Relaxed structures from a DFT study of the Σ13 (320)[001] symmetric tilt grain boundary in fluorite NiSi2

They can include metastable forms and reference structures, such as a clean host or a free molecule. Learned potentials proposed many of the starting structures, and made any amorphous part.

The cleaved cell (66 Ni and 132 Si atoms), relaxed in r2SCAN:
198
Lattice="10.7722 0 0 2.693 9.7099 0 0 0 38.2777" pbc="T T F"
Si 10.665 9.178 6.894
Si 5.503 9.27 6.923
Si 8.194 9.229 6.974
Ni 11.99 7.294 7.319
Ni 6.781 7.379 7.342
Si 5.323 5.514 7.589
Si 8.144 5.481 7.608
Si 10.604 5.489 7.595
Si 2.8 5.573 7.579
Ni 6.718 3.594 8
Ni 1.341 3.697 7.98
Si 5.302 1.735 8.126
Si 8.173 1.733 8.151
Si 2.746 1.836 8.178
Si 10.705 1.832 8.274
Ni 4.051 9.675 8.721
Si 2.705 7.797 8.947
Ni 9.443 9.613 8.907
Si 5.356 7.792 9.038
Si 10.744 7.741 9.086
Si 8.096 7.751 9.114
Ni 9.405 5.908 9.612
Ni 4.062 5.954 9.567
Si 2.7 4.098 9.747
Si 8.044 4.046 9.786
Si 5.394 4.083 9.783
Si 10.778 4.051 9.762
Ni 4.039 2.222 10.197
Ni 9.419 2.232 10.261
Si 2.671 0.374 10.526
Si 10.776 0.358 10.508
Si 5.376 0.376 10.592
Si 8.095 0.372 10.605
Ni 6.706 8.207 10.933
Ni 12.141 8.187 10.913
Si 2.697 6.339 11.304
Si 5.389 6.336 11.335
Si 10.792 6.334 11.342
Si 8.048 6.336 11.357
Ni 1.362 4.457 11.651
Ni 6.72 4.466 11.707
Si 2.703 2.607 12.052
Si 5.366 2.615 12.051
Si 8.079 2.622 12.077
Si 10.773 2.623 12.072
Ni 1.34 0.753 12.43
Ni 6.72 0.768 12.478
Si 10.766 8.609 12.746
Si 2.694 8.592 12.763
Si 5.376 8.598 12.781
Si 8.068 8.605 12.772
Ni 4.038 6.736 13.181
Ni 9.424 6.757 13.203
Si 2.689 4.87 13.521
Si 8.075 4.876 13.548
Si 10.774 4.867 13.505
Si 5.382 4.878 13.562
Ni 4.034 3.021 13.952
Ni 9.436 3.031 13.966
Si 2.69 1.155 14.296
Si 5.391 1.185 14.31
Si 8.079 1.178 14.289
Si 10.777 1.165 14.283
Ni 6.732 8.994 14.616
Ni 12.093 8.999 14.588
Si 2.656 7.108 15.001
Si 5.379 7.111 15.043
Si 8.08 7.121 15.057
Si 10.747 7.112 15.066
Ni 12.089 5.246 15.337
Ni 6.74 5.275 15.394
Si 2.73 3.474 15.848
Si 8.141 3.467 15.85
Si 10.744 3.417 15.885
Si 5.347 3.491 15.856
Ni 1.363 1.591 16.139
Ni 6.771 1.638 16.144
Si 2.736 9.404 16.433
Si 8.17 9.394 16.401
Si 10.705 9.362 16.432
Si 5.345 9.326 16.517
Ni 3.952 7.469 16.797
Ni 9.385 7.451 16.979
Si 10.878 5.619 17.323
Si 7.991 5.6 17.353
Si 2.557 5.705 17.378
Si 5.513 5.837 17.563
Ni 4.048 3.976 17.84
Ni 9.463 3.885 17.865
Si 2.738 2.035 17.984
Si 8.15 1.984 18.011
Si 5.399 2.086 17.991
Ni 9.399 0 18.142
Ni 4.15 0.182 18.105
Si 10.775 1.875 18.076
Si 7.699 7.738 18.622
Si 11.018 7.693 18.643
Ni 5.377 7.908 18.71
Si 2.827 7.983 18.718
Si 2.621 0.26 19.775
Si 5.555 0.295 19.831
Si 7.945 0.292 19.832
Ni 1.402 2.187 19.855
Ni 6.745 2.326 19.866
Si 2.72 4.128 19.907
Si 10.78 4.068 19.942
Si 5.344 4.188 19.891
Si 8.147 4.169 19.924
Ni 6.718 6.065 20.427
Ni 12.099 5.964 20.548
Si 5.439 7.888 21.004
Si 10.787 7.817 21.062
Si 2.601 7.892 21.059
Si 8.078 7.853 21.051
Ni 9.351 0.017 21.574
Ni 4.117 0.065 21.584
Si 10.773 1.864 21.642
Si 2.715 1.937 21.71
Si 5.42 1.981 21.742
Si 8.095 1.956 21.733
Ni 4.058 3.823 21.952
Ni 9.426 3.797 21.976
Si 5.419 5.64 22.32
Si 8.043 5.609 22.314
Si 2.688 5.635 22.355
Si 10.796 5.59 22.393
Ni 4.061 7.509 22.804
Ni 9.418 7.459 22.862
Si 2.73 9.393 23.248
Si 5.381 9.373 23.281
Si 8.138 9.375 23.339
Si 10.726 9.361 23.325
Ni 1.373 1.551 23.586
Ni 6.751 1.573 23.634
Si 10.775 3.394 23.845
Si 2.732 3.416 23.867
Si 5.376 3.433 23.874
Si 8.113 3.432 23.889
Ni 6.731 5.273 24.246
Ni 12.142 5.24 24.285
Si 2.702 7.102 24.662
Si 5.389 7.111 24.679
Si 8.075 7.098 24.712
Si 10.804 7.092 24.696
Ni 6.734 8.977 25.116
Ni 12.144 8.965 25.083
Si 10.778 1.151 25.438
Si 5.39 1.15 25.474
Si 8.121 1.144 25.466
Si 2.707 1.158 25.451
Ni 4.057 3.034 25.735
Ni 9.461 3.029 25.733
Si 8.09 4.868 26.133
Si 2.677 4.854 26.201
Si 5.411 4.878 26.157
Si 10.818 4.852 26.195
Ni 4.022 6.71 26.529
Ni 9.461 6.702 26.548
Si 2.705 8.593 26.924
Si 5.348 8.572 26.911
Si 8.114 8.565 26.924
Si 10.794 8.581 26.94
Ni 6.77 0.719 27.292
Ni 1.335 0.762 27.28
Si 2.7 2.633 27.63
Si 5.43 2.623 27.628
Si 8.107 2.613 27.644
Si 10.76 2.638 27.685
Ni 6.773 4.494 27.975
Ni 1.361 4.472 28.088
Si 5.377 6.281 28.445
Si 2.713 6.34 28.476
Si 8.108 6.329 28.456
Si 10.812 6.37 28.481
Ni 6.705 8.139 28.647
Ni 12.147 8.238 28.697
Si 5.363 0.245 29.119
Si 2.705 0.284 29.124
Si 10.754 0.356 29.188
Ni 4.065 2.121 29.314
Si 8.041 0.409 29.357
Ni 9.422 2.217 29.452
Si 8.149 4.139 29.907
Si 5.525 3.892 30.007
Si 2.68 3.973 30.11
Si 10.829 4.073 30.11
Ni 4.073 5.833 30.232
Ni 9.458 5.979 30.244
Si 5.449 7.738 30.647
Si 7.913 7.731 30.659
Si 2.646 7.781 30.664
Si 10.894 7.845 30.67
Ni 7.188 2.379 30.818
Ni 9.257 9.535 30.937
Ni 4.082 9.674 30.907
Si 2.793 1.809 31.268
Si 10.762 1.816 31.321
Si 5.182 1.571 31.384

The cleaved cell (66 Ni and 132 Si atoms), relaxed in r2SCAN:
198
Lattice="10.7722 0 0 2.693 9.7099 0 0 0 38.2777" pbc="T T F"
Si 9.289 1.463 6.626
Si 10.684 9.145 7.178
Si 5.423 9.283 7.164
Si 8.244 9.308 7.176
Ni 6.801 7.472 7.54
Ni 12.011 7.287 7.578
Si 10.619 5.488 7.823
Si 2.825 5.58 7.837
Si 5.326 5.587 7.809
Si 8.144 5.551 7.817
Ni 1.374 3.708 8.23
Ni 6.667 3.703 8.264
Si 2.708 1.802 8.397
Si 5.353 1.762 8.383
Si 10.789 1.806 8.5
Si 8.013 1.839 8.595
Ni 4.044 9.633 9.012
Si 2.702 7.78 9.244
Ni 9.458 9.637 9.156
Si 5.391 7.798 9.281
Si 8.104 7.787 9.335
Si 10.781 7.779 9.358
Ni 9.427 5.946 9.833
Ni 4.082 5.972 9.826
Si 2.727 4.108 9.996
Si 8.06 4.087 10.015
Si 10.787 4.078 9.988
Si 5.38 4.099 10.052
Ni 4.038 2.214 10.411
Ni 9.44 2.25 10.473
Si 2.683 0.371 10.787
Si 5.378 0.38 10.845
Si 10.769 0.356 10.767
Si 8.119 0.375 10.862
Ni 6.728 8.209 11.183
Ni 12.137 8.191 11.203
Si 2.707 6.349 11.561
Si 5.412 6.343 11.589
Si 8.072 6.349 11.597
Si 10.795 6.338 11.596
Ni 1.373 4.468 11.883
Ni 6.748 4.469 11.937
Si 2.709 2.611 12.281
Si 5.381 2.62 12.276
Si 8.104 2.633 12.321
Si 10.784 2.634 12.306
Ni 1.344 0.761 12.678
Ni 6.74 0.779 12.715
Si 2.708 8.595 13.029
Si 5.387 8.607 13.028
Si 8.088 8.613 13.02
Si 10.765 8.608 13.022
Ni 4.056 6.741 13.43
Ni 9.43 6.754 13.456
Si 10.787 4.868 13.748
Si 2.701 4.877 13.763
Si 5.403 4.882 13.801
Si 8.088 4.875 13.795
Ni 4.046 3.026 14.174
Ni 9.455 3.032 14.211
Si 2.703 1.162 14.543
Si 8.092 1.184 14.535
Si 10.79 1.168 14.535
Si 5.403 1.193 14.553
Ni 12.105 9.005 14.846
Ni 6.746 9.001 14.857
Si 2.671 7.11 15.251
Si 5.393 7.114 15.297
Si 8.086 7.12 15.308
Si 10.759 7.114 15.315
Ni 12.103 5.249 15.577
Ni 6.75 5.273 15.638
Si 10.757 3.422 16.133
Si 2.745 3.477 16.088
Si 5.356 3.493 16.097
Si 8.156 3.47 16.097
Ni 1.379 1.596 16.387
Ni 6.782 1.643 16.385
Si 8.18 9.399 16.648
Si 2.75 9.41 16.685
Si 10.713 9.367 16.683
Si 5.357 9.329 16.764
Ni 3.963 7.47 17.05
Ni 9.395 7.453 17.226
Si 7.999 5.601 17.6
Si 10.892 5.62 17.567
Si 2.566 5.705 17.628
Si 5.528 5.84 17.83
Ni 9.476 3.889 18.114
Ni 4.058 3.977 18.084
Si 2.747 2.039 18.235
Si 5.413 2.089 18.238
Si 10.786 1.877 18.323
Si 8.16 1.988 18.256
Ni 9.409 0.004 18.389
Ni 4.161 0.186 18.353
Si 7.711 7.744 18.868
Si 11.027 7.699 18.891
Ni 5.387 7.912 18.959
Si 2.837 7.99 18.971
Si 2.63 0.263 20.023
Si 5.567 0.296 20.078
Si 7.956 0.294 20.078
Ni 1.407 2.189 20.106
Ni 6.758 2.326 20.114
Si 5.355 4.184 20.138
Si 2.728 4.127 20.151
Si 10.786 4.07 20.195
Si 8.159 4.172 20.173
Ni 6.724 6.065 20.664
Ni 12.109 5.972 20.767
Si 10.794 7.816 21.309
Si 2.612 7.894 21.309
Si 5.45 7.889 21.252
Si 8.085 7.852 21.295
Ni 9.359 0.013 21.822
Ni 4.125 0.065 21.831
Si 10.779 1.861 21.893
Si 2.721 1.932 21.961
Si 5.43 1.981 21.988
Si 8.105 1.953 21.982
Ni 4.063 3.82 22.193
Ni 9.434 3.794 22.231
Si 2.7 5.639 22.579
Si 5.423 5.639 22.559
Si 8.046 5.605 22.557
Si 10.805 5.59 22.617
Ni 4.072 7.513 23.053
Ni 9.423 7.455 23.107
Si 2.735 9.391 23.501
Si 5.393 9.376 23.532
Si 8.147 9.373 23.585
Si 10.73 9.361 23.571
Ni 1.375 1.545 23.838
Ni 6.76 1.569 23.879
Si 2.739 3.409 24.109
Si 5.379 3.424 24.119
Si 8.12 3.426 24.145
Si 10.783 3.392 24.099
Ni 12.159 5.242 24.489
Ni 6.729 5.267 24.482
Si 2.706 7.104 24.91
Si 5.402 7.115 24.926
Si 10.813 7.082 24.937
Si 8.074 7.093 24.952
Ni 12.143 8.963 25.326
Ni 6.749 8.983 25.366
Si 5.408 1.149 25.728
Si 8.124 1.142 25.718
Si 10.782 1.139 25.697
Si 2.705 1.151 25.71
Ni 4.062 3.02 25.983
Ni 9.467 3.019 25.992
Si 10.828 4.849 26.39
Si 2.704 4.866 26.399
Si 5.406 4.875 26.393
Si 8.083 4.851 26.372
Ni 4.035 6.724 26.769
Ni 9.458 6.679 26.778
Si 2.701 8.601 27.189
Si 5.355 8.578 27.162
Si 8.134 8.56 27.171
Si 10.789 8.571 27.176
Ni 1.33 0.751 27.545
Ni 6.786 0.724 27.558
Si 2.696 2.627 27.88
Si 5.412 2.607 27.9
Si 8.12 2.613 27.918
Si 10.788 2.639 27.951
Ni 1.393 4.501 28.228
Ni 6.757 4.48 28.205
Si 2.721 6.333 28.708
Si 5.379 6.271 28.685
Si 8.107 6.312 28.681
Si 10.81 6.339 28.703
Ni 6.726 8.125 28.884
Ni 12.125 8.211 28.928
Si 2.705 0.257 29.381
Si 5.363 0.253 29.371
Si 10.745 0.352 29.539
Si 8.089 0.442 29.644
Ni 4.026 2.117 29.592
Ni 9.45 2.267 29.709
Si 8.141 4.14 30.135
Si 10.856 4.109 30.171
Si 5.5 3.887 30.251
Si 2.614 3.944 30.363
Ni 4.062 5.791 30.462
Ni 9.46 5.989 30.461
Si 5.497 7.66 30.872
Si 7.946 7.731 30.901
Si 2.624 7.755 30.881
Si 10.878 7.835 30.899
Ni 7.133 2.39 31.018
Ni 4.154 9.494 31.14
Ni 9.27 9.545 31.177
Si 2.749 1.69 31.569
Si 5.153 1.547 31.651
